Relaxed structures: I4/mmm In(110) on P63mc PbI2(0001) [4H polytype]

5 cells of In(110) on 3 of PbI2(0001), with [1-10] along [11-20]; the film is strained by +0.6% and −2.3% in the plane and +2.1% along its normal. The learned potential PET-MAD placed the film on the substrate, for up to three pairs of terminations. DFT then relaxed up to 6 Å on each side of the interface, with the rest of the substrate held and the rest of the film rigid, and the same atoms of each slab alone.

The interface (I24In25Pb12), relaxed in r2SCAN+rVV10:
61
Lattice="4.5697 0 0 -2.2849 11.8724 0 0 0 51.2" pbc="T T F"
I -0.002 2.634 6.687
I 2.283 6.591 6.687
I -0.002 10.549 6.687
Pb 2.284 1.314 8.572
Pb -0.001 5.272 8.572
Pb 2.284 9.229 8.572
I 2.281 3.953 10.45
I -0.004 7.91 10.45
I 2.281 11.868 10.45
I 2.285 1.319 13.778
I 0 5.277 13.778
I 2.285 9.234 13.778
Pb 0 2.638 15.66
Pb 2.285 6.596 15.66
Pb 0 10.553 15.66
I 0 0 17.541
I 2.285 3.958 17.541
I 0 7.915 17.541
I 0 2.638 20.839
I 2.285 6.596 20.839
I 0 10.553 20.839
Pb 2.285 1.319 22.721
Pb 0 5.277 22.721
Pb 2.285 9.234 22.721
I 0 0 24.602
I 2.285 3.958 24.602
I 0 7.915 24.602
I 2.284 1.32 27.864
I 0.007 5.271 27.864
I 2.318 9.222 27.857
Pb 0.006 2.637 29.74
Pb 2.29 6.591 29.736
Pb 0.026 10.547 29.723
I 2.277 3.954 31.637
I 0.003 7.912 31.625
I -2.241 11.861 31.619
In 1.207 2.288 35.093
In 3.647 4.734 35.097
In 1.356 7.053 35.087
In -1.068 9.472 35.066
In 1.151 11.817 35.142
In 1.24 9.425 37.441
In 3.515 2.338 37.455
In 1.316 4.706 37.457
In -0.979 7.098 37.452
In -1.091 11.802 37.489
In 1.255 2.284 39.892
In 3.54 4.659 39.892
In 1.255 7.033 39.892
In -1.029 9.408 39.892
In 1.255 11.782 39.892
In 3.54 2.278 42.243
In 1.255 4.653 42.243
In -1.03 7.027 42.243
In 1.255 9.402 42.243
In -1.03 11.776 42.243
In 1.256 2.283 44.617
In 3.541 4.658 44.617
In 1.256 7.032 44.617
In -1.029 9.407 44.617
In 1.256 11.781 44.617

The strained slab of I4/mmm In(110) alone (In25), relaxed in r2SCAN+rVV10:
25
Lattice="4.5697 0 0 -2.2849 11.8724 0 0 0 23.04" pbc="T T F"
In 1.274 2.318 6.729
In 3.559 4.692 6.729
In 1.274 7.067 6.729
In -1.01 9.441 6.729
In 1.274 11.816 6.729
In 3.559 2.317 9.09
In 1.274 4.691 9.09
In -1.011 7.065 9.09
In 1.274 9.44 9.09
In -1.011 11.814 9.09
In 1.275 2.317 11.52
In 3.56 4.691 11.52
In 1.275 7.066 11.52
In -1.01 9.44 11.52
In 1.275 11.815 11.52
In 3.559 2.311 13.872
In 1.274 4.685 13.872
In -1.01 7.06 13.872
In 1.274 9.434 13.872
In -1.01 11.809 13.872
In 1.275 2.316 16.245
In 3.56 4.69 16.245
In 1.275 7.065 16.245
In -1.01 9.439 16.245
In 1.275 11.813 16.245
